Relaxed structures from a DFT study of Na on Mg's site in MgO (Fm-3m)

They can include metastable forms and reference structures, such as a clean host or a free molecule. Learned potentials proposed many of the starting structures, and made any amorphous part.

A periodic cell (Mg79NaO80, net moment 1 μB), relaxed in HSE06:
160
Lattice="4.2019 8.4039 -8.4039 8.4039 8.4039 4.2019 8.4039 -8.4039 4.2019" pbc="T T T"
Mg 4.211 6.303 -6.297
O 6.308 6.303 -6.302
Mg 8.404 6.303 -6.3
Mg 6.302 8.403 -6.303
O 8.403 12.503 -6.282
O 8.403 2.123 -4.188
Mg 10.508 2.109 -4.204
O 12.605 2.1 -4.199
Mg 4.202 4.198 -4.202
O 6.302 4.205 -4.204
Mg 8.403 4.209 -4.198
O 10.503 4.204 -4.199
Mg 12.608 4.205 -4.196
O 4.199 6.303 -4.209
Mg 6.307 6.303 -4.201
O 8.406 6.303 -4.203
Mg 10.503 6.303 -4.201
O 6.302 8.401 -4.204
Mg 8.403 8.398 -4.197
O 10.503 8.402 -4.2
Mg 12.607 8.402 -4.196
O 8.403 10.484 -4.187
Mg 10.508 10.497 -4.203
O 12.604 10.507 -4.2
O 10.495 12.614 -4.196
O 12.625 14.707 -4.185
O 8.404 -0.024 -2.115
Mg 10.507 0.003 -2.103
O 12.601 -0.004 -2.101
O 2.102 2.102 -2.1
Mg 4.202 2.104 -2.1
O 6.307 2.097 -2.102
Mg 8.402 2.115 -2.098
O 10.498 2.096 -2.101
Mg 12.605 2.102 -2.102
O 14.697 2.088 -2.099
O 4.202 4.189 -2.116
Mg 6.298 4.207 -2.1
O 8.402 4.204 -2.096
Mg 10.5 4.2 -2.099
O 12.591 4.191 -2.098
Mg 14.715 4.213 -2.102
O 6.314 6.303 -2.114
Mg 8.4 6.303 -2.096
O 10.499 6.303 -2.1
Mg 12.582 6.303 -2.109
O 14.596 6.303 -2.09
O 8.402 8.402 -2.095
Mg 10.501 8.406 -2.099
O 12.591 8.416 -2.099
Mg 14.716 8.395 -2.104
O 16.807 8.512 -2.086
Mg 8.402 10.492 -2.095
O 10.499 10.51 -2.1
Mg 12.605 10.504 -2.102
O 14.696 10.519 -2.1
Mg 10.507 12.602 -2.101
O 12.601 12.61 -2.101
Mg 14.705 12.608 -2.101
Mg 6.297 -2.101 0.019
O 8.401 -2.101 0.023
Mg 10.514 -2.101 0.018
Mg 0.007 0.006 -0.002
O 2.106 -0.001 0
Mg 4.203 0 -0.004
O 6.309 -0.007 -0.006
Mg 8.404 0.009 0.021
O 10.498 -0.002 -0.004
Mg 12.605 0.004 -0.001
Mg 2.105 2.104 0.004
O 4.204 2.091 -0.008
Mg 6.298 2.104 0.004
O 8.401 2.095 -0.004
Mg 10.503 2.101 0.001
O 12.603 2.102 -0.001
Mg 14.701 2.092 -0.004
Mg 16.804 4.139 -0.014
Mg 4.201 4.219 0.008
O 6.301 4.202 0.004
Mg 8.399 4.206 0.006
O 10.5 4.199 0.002
Mg 12.597 4.197 -0.005
O 14.71 4.206 0.002
Mg 6.283 6.304 0.008
O 8.407 6.303 -0.001
Mg 10.498 6.303 0
O 12.584 6.303 0.013
Mg 14.643 6.303 -0.033
Mg 18.971 6.305 -0.006
Mg 8.399 8.4 0.007
O 10.501 8.407 0.003
Mg 12.597 8.41 -0.006
O 14.71 8.401 0
O 18.901 8.398 0.004
Mg 16.805 8.467 -0.025
Mg 10.504 10.505 0.002
O 12.604 10.504 -0.001
Mg 14.701 10.514 -0.005
O 16.794 6.309 0.071
O 4.204 -4.194 2.099
Mg 6.306 -4.201 2.106
O 8.406 -4.203 2.105
Mg 10.51 -4.2 2.107
O 6.301 -2.101 2.102
Mg 8.408 -2.101 2.115
O 10.494 -2.101 2.091
Mg 12.608 -2.1 2.085
O 4.204 -0.007 2.099
Mg 6.306 -0.001 2.107
O 8.405 0.001 2.105
Mg 10.51 -0.002 2.107
O 12.605 0.013 2.086
Mg 14.702 -0.005 2.103
Mg 4.201 2.078 2.098
O 6.312 2.089 2.103
Mg 8.403 2.102 2.106
O 10.504 2.1 2.101
Mg 12.606 2.099 2.101
O 14.71 2.104 2.1
Mg 6.288 4.213 2.104
O 8.411 4.192 2.105
Mg 10.504 4.197 2.101
O 12.61 4.207 2.097
Mg 14.706 4.197 2.096
O 16.807 4.218 2.095
O 6.399 6.303 2.128
Mg 8.423 6.304 2.101
O 10.505 6.303 2.105
Mg 12.592 6.303 2.097
O 14.736 6.302 2.08
O 18.895 6.302 2.098
O 8.412 8.414 2.106
Mg 10.505 8.409 2.102
O 12.611 8.399 2.097
Mg 14.706 8.408 2.094
Mg 16.82 6.297 2.219
O 12.606 -2.101 4.081
O 10.506 -4.203 4.205
O 8.393 -2.101 4.194
Mg 10.52 -2.1 4.213
O 10.505 0.002 4.204
Mg 12.605 -0.014 4.21
O 14.705 0.001 4.206
Mg 10.508 2.099 4.206
O 12.608 2.113 4.192
Mg 14.702 2.098 4.206
O 16.806 2.104 4.2
Mg 8.411 4.197 4.201
O 10.509 4.204 4.202
Mg 12.607 4.202 4.198
O 14.712 4.209 4.197
Mg 16.808 4.19 4.222
O 18.903 4.204 4.199
Mg 10.508 6.303 4.205
O 12.614 6.303 4.193
Na 12.597 -2.097 6.248
Mg 14.692 -0.009 6.304
Mg 12.605 2.125 6.297
O 14.716 2.115 6.305
Mg 16.808 2.1 6.308

A periodic cell (Mg79NaO80, charge -1), relaxed in HSE06:
160
Lattice="4.2019 8.4039 -8.4039 8.4039 8.4039 4.2019 8.4039 -8.4039 4.2019" pbc="T T T"
Mg 4.197 6.303 -6.304
O 6.305 6.303 -6.299
Mg 6.299 8.404 -6.303
O 8.403 2.115 -4.189
Mg 10.501 2.099 -4.205
Mg 4.201 4.198 -4.203
O 6.303 4.203 -4.203
Mg 8.403 4.202 -4.198
O 10.503 4.203 -4.202
Mg 12.608 4.205 -4.198
O 4.205 6.303 -4.204
Mg 6.305 6.303 -4.201
O 8.407 6.303 -4.204
Mg 10.505 6.303 -4.204
O 6.303 8.402 -4.203
Mg 8.403 8.404 -4.198
O 10.503 8.402 -4.202
Mg 12.608 8.401 -4.198
O 8.403 10.491 -4.189
Mg 10.501 10.507 -4.205
O 10.506 12.603 -4.199
O 12.618 14.707 -4.187
O 8.402 0.012 -2.087
Mg 10.499 -0.004 -2.103
O 12.603 0 -2.099
O 2.101 2.103 -2.101
Mg 4.203 2.102 -2.1
O 6.302 2.101 -2.1
Mg 8.402 2.1 -2.101
O 10.504 2.099 -2.1
Mg 12.606 2.102 -2.102
O 14.694 2.087 -2.101
O 4.203 4.19 -2.114
Mg 6.299 4.205 -2.098
O 8.404 4.202 -2.098
Mg 10.503 4.198 -2.1
O 12.592 4.19 -2.102
Mg 14.724 4.219 -2.101
O 6.316 6.303 -2.113
Mg 8.402 6.303 -2.096
O 10.502 6.303 -2.104
Mg 12.592 6.303 -2.102
O 14.592 6.303 -2.101
O 8.404 8.403 -2.099
Mg 10.503 8.407 -2.1
O 12.592 8.416 -2.102
Mg 14.724 8.386 -2.101
Mg 8.402 10.506 -2.101
O 10.504 10.506 -2.1
Mg 12.606 10.503 -2.102
O 14.694 10.519 -2.101
Mg 10.499 12.609 -2.103
O 12.603 12.606 -2.099
Mg 14.702 12.606 -2.101
Mg 6.3 -2.101 0
O 8.4 -2.101 0.003
Mg 10.504 -2.101 0.001
O 2.102 -0.002 0.001
Mg 4.202 0 -0.003
O 6.302 -0.002 0.002
Mg 8.404 0.004 0.002
O 10.504 0.002 0.001
Mg 12.605 0.004 -0.001
Mg 2.104 2.103 0.004
O 4.202 2.087 -0.012
Mg 6.299 2.103 0.004
O 8.404 2.103 0.001
Mg 10.504 2.101 0.001
O 12.605 2.103 0
Mg 14.71 2.103 -0.003
Mg 4.202 4.219 0.018
O 6.305 4.199 -0.001
Mg 8.401 4.205 0.006
O 10.504 4.2 0.001
Mg 12.608 4.205 -0.005
O 14.704 4.199 0.003
Mg 16.807 4.219 -0.017
Mg 6.285 6.303 0.019
O 8.417 6.303 -0.01
Mg 10.504 6.303 0
O 12.591 6.303 0.011
Mg 14.724 6.303 -0.018
Mg 18.89 6.303 -0.017
Mg 8.401 8.4 0.005
O 10.504 8.406 0
Mg 12.608 8.4 -0.005
O 14.704 8.406 0.003
Mg 16.807 8.386 -0.017
O 18.91 8.406 0.003
Mg 10.504 10.505 0.001
O 12.605 10.503 0
Mg 14.71 10.502 -0.003
O 10.504 12.604 0.001
O 16.807 6.303 0.115
O 4.201 -4.197 2.101
Mg 6.306 -4.202 2.102
O 8.405 -4.202 2.1
Mg 10.509 -4.199 2.104
Mg 4.201 -2.101 2.102
O 6.3 -2.101 2.098
Mg 8.408 -2.101 2.103
O 10.494 -2.101 2.087
Mg 12.607 -2.101 2.088
O 4.201 -0.006 2.102
Mg 6.306 0 2.102
O 8.405 0 2.1
Mg 10.509 -0.004 2.104
O 12.606 0.012 2.088
Mg 14.703 -0.003 2.104
Mg 4.202 2.087 2.102
O 6.315 2.087 2.102
Mg 8.403 2.102 2.103
O 10.505 2.099 2.101
Mg 12.607 2.099 2.102
O 14.706 2.101 2.101
O 4.201 4.087 2.101
Mg 6.285 4.219 2.102
O 8.417 4.19 2.103
Mg 10.505 4.198 2.101
O 12.604 4.202 2.099
Mg 14.71 4.205 2.099
O 16.806 4.19 2.115
O 6.417 6.303 2.102
Mg 8.417 6.303 2.103
O 10.507 6.303 2.105
Mg 12.606 6.303 2.097
O 14.692 6.303 2.115
Mg 16.806 6.303 2.115
O 18.919 6.303 2.116
O 8.417 8.416 2.103
Mg 10.505 8.407 2.101
O 12.604 8.403 2.1
Mg 14.71 8.401 2.099
O 12.606 -2.101 4.088
O 8.403 -6.303 4.202
O 10.502 -4.205 4.2
O 8.39 -2.101 4.188
Mg 10.523 -2.101 4.22
O 10.502 0.002 4.2
Mg 12.605 -0.017 4.22
O 14.709 0.002 4.2
O 8.403 2.101 4.202
Mg 10.508 2.099 4.206
O 12.605 2.115 4.19
Mg 14.703 2.098 4.206
O 16.808 2.099 4.203
Mg 8.401 4.205 4.199
O 10.506 4.203 4.203
Mg 12.606 4.202 4.199
O 14.706 4.203 4.204
Mg 16.807 4.198 4.204
Mg 10.504 6.303 4.205
O 12.602 6.303 4.205
Mg 8.401 8.401 4.199
Na 12.606 -2.101 6.303
Mg 14.689 -0.018 6.304
O 12.605 0.115 6.303
Mg 12.605 2.115 6.303
O 14.718 2.115 6.304
Mg 16.807 2.099 6.305

A periodic cell (Mg79NaO80, net moment 1 μB), relaxed in DD-r2SCAN (33.3% exact exchange):
160
Lattice="4.1658 8.3316 -8.3316 8.3316 8.3316 4.1658 8.3316 -8.3316 4.1658" pbc="T T T"
Mg 6.247 8.33 -6.25
Mg 4.175 6.249 -6.246
O 6.252 6.249 -6.248
Mg 8.331 6.249 -6.246
O 8.331 12.396 -6.228
O 8.33 2.11 -4.153
Mg 10.421 2.094 -4.17
O 12.497 2.083 -4.164
Mg 4.163 4.163 -4.168
O 6.246 4.17 -4.169
Mg 8.33 4.174 -4.162
O 10.414 4.169 -4.164
Mg 12.501 4.169 -4.16
O 4.159 6.249 -4.177
Mg 6.251 6.249 -4.166
O 8.333 6.249 -4.168
Mg 10.412 6.249 -4.165
O 6.246 8.328 -4.169
Mg 8.33 8.324 -4.162
O 10.414 8.329 -4.164
Mg 12.501 8.329 -4.16
O 8.33 10.388 -4.153
Mg 10.421 10.404 -4.17
O 12.497 10.415 -4.164
O 10.406 12.504 -4.164
O 12.521 14.58 -4.151
O 8.329 -0.028 -2.101
Mg 10.413 0.002 -2.09
O 12.49 -0.005 -2.086
O 2.083 2.086 -2.084
Mg 4.165 2.086 -2.083
O 6.252 2.079 -2.086
Mg 8.328 2.096 -2.078
O 10.407 2.077 -2.085
Mg 12.496 2.084 -2.085
O 14.57 2.07 -2.081
O 4.165 4.154 -2.099
Mg 6.243 4.171 -2.082
O 8.329 4.168 -2.079
Mg 10.41 4.165 -2.082
O 12.484 4.156 -2.08
Mg 14.592 4.177 -2.083
O 6.259 6.249 -2.098
Mg 8.327 6.249 -2.079
O 10.409 6.249 -2.084
Mg 12.474 6.249 -2.092
O 14.48 6.249 -2.062
Mg 6.243 8.326 -2.082
O 8.329 8.33 -2.079
Mg 10.41 8.333 -2.082
O 12.484 8.342 -2.08
Mg 14.592 8.321 -2.083
O 16.663 8.433 -2.063
Mg 8.328 10.402 -2.078
O 10.407 10.421 -2.085
Mg 12.496 10.414 -2.085
O 14.57 10.428 -2.081
Mg 10.413 12.496 -2.09
O 12.49 12.503 -2.086
Mg 14.579 12.499 -2.084
Mg 6.235 -2.083 0.018
O 8.327 -2.083 0.032
Mg 10.423 -2.083 0.018
Mg 0.009 0.008 -0.004
O 2.087 0 -0.001
Mg 4.166 0.001 -0.005
O 6.253 -0.007 -0.005
Mg 8.33 0.014 0.02
O 10.407 -0.004 -0.007
Mg 12.495 0.003 -0.002
Mg 2.087 2.086 0.003
O 4.167 2.073 -0.01
Mg 6.244 2.086 0.003
O 8.33 2.078 -0.005
Mg 10.412 2.082 0
O 12.494 2.083 -0.003
Mg 14.572 2.072 -0.005
Mg 16.662 4.079 -0.023
Mg 4.166 4.181 0.009
O 6.248 4.164 0.001
Mg 8.327 4.169 0.005
O 10.41 4.162 0
Mg 12.486 4.158 -0.006
O 14.586 4.172 0.001
Mg 6.233 6.249 0.01
O 8.337 6.249 -0.006
Mg 10.407 6.249 -0.001
O 12.471 6.249 0.013
Mg 14.492 6.249 -0.023
O 16.661 6.249 0.039
Mg 18.83 6.249 -0.023
Mg 8.327 8.328 0.005
O 10.41 8.336 0
Mg 12.486 8.34 -0.006
O 14.586 8.326 0.001
O 18.738 8.326 0.001
Mg 16.662 8.419 -0.023
Mg 10.412 10.416 0
O 12.494 10.414 -0.003
Mg 14.572 10.426 -0.005
O 4.167 -4.158 2.08
Mg 6.251 -4.164 2.087
O 8.333 -4.167 2.087
Mg 10.419 -4.163 2.089
O 6.246 -2.083 2.084
Mg 8.335 -2.083 2.099
O 10.405 -2.083 2.073
Mg 12.5 -2.083 2.066
O 4.167 -0.007 2.08
Mg 6.251 -0.001 2.087
O 8.333 0.001 2.087
Mg 10.419 -0.003 2.088
O 12.497 0.012 2.067
Mg 4.165 2.06 2.074
O 6.258 2.07 2.084
Mg 8.332 2.084 2.086
O 10.414 2.08 2.081
Mg 12.497 2.08 2.083
O 14.584 2.087 2.08
Mg 6.236 4.177 2.082
O 8.341 4.155 2.085
Mg 10.414 4.161 2.082
O 12.5 4.17 2.078
Mg 14.578 4.163 2.076
O 16.661 4.194 2.065
O 6.348 6.249 2.104
Mg 8.351 6.249 2.076
O 10.415 6.249 2.085
Mg 12.485 6.249 2.083
O 14.606 6.249 2.064
O 18.714 6.249 2.064
O 8.341 8.343 2.085
Mg 10.414 8.337 2.082
O 12.5 8.328 2.078
Mg 14.578 8.335 2.076
Mg 16.66 6.249 2.232
O 12.498 -2.083 4.045
O 10.415 -4.166 4.169
O 8.324 -2.083 4.16
Mg 10.431 -2.083 4.178
O 10.415 0.001 4.169
Mg 12.498 -0.015 4.175
O 14.579 0.002 4.167
Mg 10.418 2.08 4.169
O 12.499 2.093 4.156
Mg 14.575 2.081 4.168
O 16.661 2.089 4.161
Mg 8.34 4.158 4.161
O 10.418 4.167 4.165
Mg 12.498 4.165 4.161
O 14.585 4.173 4.161
Mg 16.662 4.153 4.186
O 18.738 4.17 4.159
Mg 10.419 6.249 4.167
O 12.502 6.249 4.16
Na 12.497 -2.083 6.181
Mg 14.567 -0.011 6.248
Mg 12.497 2.106 6.24
O 14.589 2.096 6.25
Mg 16.663 2.082 6.252

A periodic cell (Mg79NaO80, charge -1), relaxed in DD-r2SCAN (33.3% exact exchange):
160
Lattice="4.1658 8.3316 -8.3316 8.3316 8.3316 4.1658 8.3316 -8.3316 4.1658" pbc="T T T"
Mg 4.161 6.249 -6.25
O 6.25 6.249 -6.245
Mg 6.244 8.332 -6.249
O 8.331 2.096 -4.154
Mg 10.41 2.08 -4.169
O 2.082 4.164 -4.165
Mg 4.165 4.162 -4.167
O 6.249 4.167 -4.167
Mg 8.33 4.166 -4.162
O 10.412 4.167 -4.166
Mg 12.5 4.169 -4.162
O 4.168 6.249 -4.168
Mg 6.25 6.249 -4.165
O 8.334 6.249 -4.167
Mg 10.414 6.249 -4.167
O 6.249 8.33 -4.167
Mg 8.33 8.332 -4.162
O 10.412 8.33 -4.166
Mg 12.5 8.329 -4.162
O 8.331 10.401 -4.154
Mg 10.41 10.417 -4.169
O 10.416 12.495 -4.163
O 12.509 14.58 -4.152
O 8.33 0.011 -2.069
Mg 10.409 -0.003 -2.085
O 12.495 0 -2.081
O 2.083 2.085 -2.083
Mg 4.167 2.084 -2.082
O 6.248 2.083 -2.082
Mg 8.329 2.081 -2.083
O 10.413 2.081 -2.082
Mg 12.497 2.084 -2.084
O 14.568 2.07 -2.082
O 4.166 4.154 -2.096
Mg 6.244 4.169 -2.08
O 8.332 4.166 -2.081
Mg 10.413 4.162 -2.082
O 12.484 4.154 -2.083
Mg 14.598 4.184 -2.083
O 6.261 6.249 -2.095
Mg 8.329 6.249 -2.078
O 10.411 6.249 -2.085
Mg 12.483 6.249 -2.084
O 14.468 6.249 -2.083
O 8.332 8.331 -2.081
Mg 10.413 8.335 -2.082
O 12.484 8.343 -2.083
Mg 14.598 8.314 -2.083
Mg 8.329 10.416 -2.083
O 10.413 10.416 -2.082
Mg 12.497 10.413 -2.084
O 14.568 10.428 -2.082
Mg 10.409 12.501 -2.085
O 12.495 12.498 -2.081
Mg 14.576 12.497 -2.083
Mg 6.246 -2.083 0
O 8.328 -2.083 0.003
Mg 10.414 -2.083 0.001
O 2.084 -0.001 0.001
Mg 4.166 0 -0.003
O 6.247 -0.001 0.002
Mg 8.331 0.004 0.002
O 10.414 0.002 0.001
Mg 12.497 0.004 -0.001
Mg 2.086 2.086 0.004
O 4.165 2.07 -0.011
Mg 6.244 2.086 0.004
O 8.332 2.085 0.001
Mg 10.414 2.083 0.001
O 12.496 2.085 0
Mg 14.583 2.086 -0.003
Mg 4.165 4.184 0.019
O 6.251 4.163 -0.002
Mg 8.328 4.169 0.006
O 10.414 4.164 0.001
Mg 12.499 4.169 -0.004
O 14.577 4.163 0.003
Mg 16.662 4.184 -0.018
Mg 6.23 6.249 0.019
O 8.344 6.249 -0.009
Mg 10.414 6.249 0.001
O 12.483 6.249 0.011
Mg 14.598 6.249 -0.018
Mg 18.726 6.249 -0.017
Mg 8.328 8.328 0.006
O 10.414 8.334 0.001
Mg 12.499 8.328 -0.004
O 14.577 8.334 0.003
Mg 16.662 8.314 -0.018
O 18.748 8.334 0.003
Mg 10.414 10.415 0.001
O 12.496 10.413 0
Mg 14.583 10.412 -0.003
O 16.662 6.249 0.112
O 4.165 -4.16 2.083
Mg 6.252 -4.166 2.084
O 8.333 -4.165 2.083
Mg 10.419 -4.162 2.086
Mg 4.165 -2.083 2.083
O 6.246 -2.083 2.08
Mg 8.335 -2.083 2.085
O 10.404 -2.083 2.07
Mg 12.498 -2.083 2.07
O 4.165 -0.006 2.083
Mg 6.252 0 2.084
O 8.333 0 2.083
Mg 10.419 -0.003 2.086
O 12.498 0.011 2.07
Mg 14.576 -0.003 2.086
Mg 4.165 2.069 2.083
O 6.259 2.07 2.084
Mg 8.33 2.084 2.085
O 10.415 2.081 2.083
Mg 12.498 2.081 2.084
O 14.58 2.083 2.083
O 4.165 4.054 2.083
Mg 6.23 4.184 2.084
O 8.344 4.154 2.084
Mg 10.415 4.162 2.083
O 12.496 4.166 2.082
Mg 14.583 4.169 2.081
O 16.661 4.154 2.097
O 6.36 6.249 2.084
Mg 8.344 6.249 2.085
O 10.417 6.249 2.086
Mg 12.498 6.249 2.079
O 14.566 6.249 2.096
Mg 16.661 6.249 2.097
O 18.755 6.249 2.097
O 8.344 8.343 2.084
Mg 10.415 8.335 2.083
O 12.496 8.331 2.082
Mg 14.583 8.329 2.081
O 12.497 -2.083 4.055
O 8.331 -6.249 4.166
O 10.412 -4.168 4.164
O 8.318 -2.083 4.153
Mg 10.433 -2.083 4.184
O 10.412 0.003 4.164
Mg 12.497 -0.018 4.185
O 14.582 0.003 4.164
O 8.331 2.083 4.166
Mg 10.417 2.08 4.17
O 12.497 2.096 4.155
Mg 14.576 2.08 4.17
O 16.663 2.081 4.167
Mg 8.328 4.169 4.163
O 10.415 4.167 4.167
Mg 12.497 4.166 4.163
O 14.579 4.167 4.168
Mg 16.663 4.162 4.168
Mg 10.413 6.249 4.169
O 12.494 6.249 4.168
Mg 8.328 8.329 4.163
Na 12.497 -2.083 6.249
Mg 14.561 -0.018 6.25
O 12.497 0.112 6.249
Mg 12.497 2.097 6.249
O 14.591 2.096 6.249
Mg 16.662 2.081 6.251

A periodic cell (Mg79NaO80, charge -1), relaxed in r2SCAN:
160
Lattice="4.2038 8.4076 -8.4076 8.4076 8.4076 4.2038 8.4076 -8.4076 4.2038" pbc="T T T"
Mg 4.199 6.306 -6.307
O 6.307 6.306 -6.302
Mg 6.301 8.408 -6.305
O 8.407 2.116 -4.192
Mg 10.505 2.099 -4.207
O 2.101 4.202 -4.203
Mg 4.203 4.2 -4.204
O 6.306 4.205 -4.205
Mg 8.407 4.204 -4.199
O 10.507 4.205 -4.204
Mg 12.614 4.207 -4.2
O 4.206 6.306 -4.206
Mg 6.307 6.306 -4.203
O 8.41 6.306 -4.205
Mg 10.509 6.306 -4.205
O 6.306 8.406 -4.205
Mg 8.407 8.408 -4.2
O 10.507 8.406 -4.204
Mg 12.613 8.405 -4.2
O 8.407 10.496 -4.192
Mg 10.505 10.512 -4.207
O 10.511 12.609 -4.201
O 12.623 14.713 -4.19
O 8.406 0.012 -2.088
Mg 10.504 -0.003 -2.104
O 12.609 0 -2.1
O 2.102 2.104 -2.102
Mg 4.205 2.104 -2.101
O 6.305 2.102 -2.101
Mg 8.405 2.1 -2.102
O 10.508 2.1 -2.101
Mg 12.611 2.104 -2.103
O 14.701 2.088 -2.101
O 4.204 4.192 -2.115
Mg 6.301 4.207 -2.099
O 8.408 4.204 -2.099
Mg 10.508 4.2 -2.101
O 12.597 4.192 -2.102
Mg 14.731 4.222 -2.102
O 6.319 6.306 -2.114
Mg 8.405 6.306 -2.097
O 10.506 6.306 -2.104
Mg 12.597 6.306 -2.103
O 14.6 6.306 -2.102
O 8.408 8.407 -2.099
Mg 10.508 8.411 -2.101
O 12.597 8.419 -2.102
Mg 14.731 8.39 -2.102
Mg 8.405 10.511 -2.102
O 10.508 10.511 -2.101
Mg 12.611 10.508 -2.103
O 14.701 10.523 -2.101
Mg 10.504 12.615 -2.104
O 12.609 12.612 -2.1
Mg 14.709 12.611 -2.102
Mg 6.303 -2.102 0
O 8.404 -2.102 0.003
Mg 10.509 -2.102 0.001
O 2.103 -0.001 0.001
Mg 4.203 0 -0.003
O 6.304 -0.001 0.002
Mg 8.407 0.004 0.002
O 10.509 0.002 0.001
Mg 12.611 0.004 -0.001
Mg 2.105 2.104 0.004
O 4.203 2.088 -0.011
Mg 6.301 2.104 0.004
O 8.408 2.104 0.001
Mg 10.509 2.102 0.001
O 12.61 2.104 0
Mg 14.716 2.104 -0.003
Mg 4.203 4.222 0.019
O 6.308 4.201 -0.001
Mg 8.404 4.207 0.006
O 10.509 4.202 0.001
Mg 12.613 4.207 -0.004
O 14.71 4.201 0.003
Mg 16.814 4.222 -0.018
Mg 6.287 6.306 0.02
O 8.421 6.306 -0.01
Mg 10.509 6.306 0.001
O 12.597 6.306 0.011
Mg 14.731 6.306 -0.019
Mg 18.897 6.306 -0.018
Mg 8.404 8.404 0.006
O 10.509 8.41 0.001
Mg 12.613 8.404 -0.004
O 14.71 8.41 0.003
Mg 16.814 8.39 -0.018
O 18.919 8.41 0.003
Mg 10.509 10.51 0.001
O 12.61 10.508 0
Mg 14.716 10.507 -0.003
O 16.814 6.306 0.113
O 4.203 -4.198 2.102
Mg 6.309 -4.204 2.103
O 8.409 -4.203 2.102
Mg 10.514 -4.2 2.105
Mg 4.203 -2.102 2.102
O 6.303 -2.102 2.099
Mg 8.411 -2.102 2.104
O 10.499 -2.102 2.089
Mg 12.612 -2.102 2.089
O 4.203 -0.005 2.102
Mg 6.309 0 2.103
O 8.409 0 2.102
Mg 10.514 -0.003 2.105
O 12.612 0.012 2.089
Mg 14.709 -0.003 2.105
Mg 4.203 2.088 2.102
O 6.317 2.088 2.103
Mg 8.406 2.104 2.104
O 10.51 2.1 2.102
Mg 12.612 2.1 2.103
O 14.713 2.102 2.102
O 4.203 4.091 2.102
Mg 6.287 4.222 2.103
O 8.42 4.192 2.104
Mg 10.51 4.2 2.102
O 12.61 4.204 2.101
Mg 14.716 4.207 2.1
O 16.813 4.192 2.116
O 6.418 6.306 2.103
Mg 8.42 6.306 2.104
O 10.511 6.306 2.105
Mg 12.612 6.306 2.098
O 14.699 6.306 2.115
Mg 16.813 6.306 2.116
O 18.927 6.306 2.116
O 8.42 8.419 2.104
Mg 10.51 8.411 2.102
O 12.61 8.407 2.101
Mg 14.716 8.405 2.1
O 12.611 -2.102 4.092
O 8.407 -6.306 4.204
O 10.507 -4.206 4.202
O 8.394 -2.102 4.191
Mg 10.528 -2.102 4.222
O 10.507 0.003 4.202
Mg 12.611 -0.018 4.223
O 14.715 0.003 4.202
O 8.407 2.102 4.204
Mg 10.512 2.099 4.208
O 12.611 2.116 4.193
Mg 14.709 2.099 4.208
O 16.815 2.1 4.205
Mg 8.404 4.207 4.201
O 10.51 4.205 4.205
Mg 12.611 4.204 4.201
O 14.712 4.205 4.206
Mg 16.815 4.2 4.206
Mg 10.508 6.306 4.207
O 12.608 6.306 4.206
Mg 8.404 8.405 4.201
Na 12.611 -2.102 6.306
Mg 14.694 -0.018 6.307
O 12.611 0.113 6.306
Mg 12.611 2.116 6.306
O 14.724 2.116 6.306
Mg 16.814 2.1 6.308
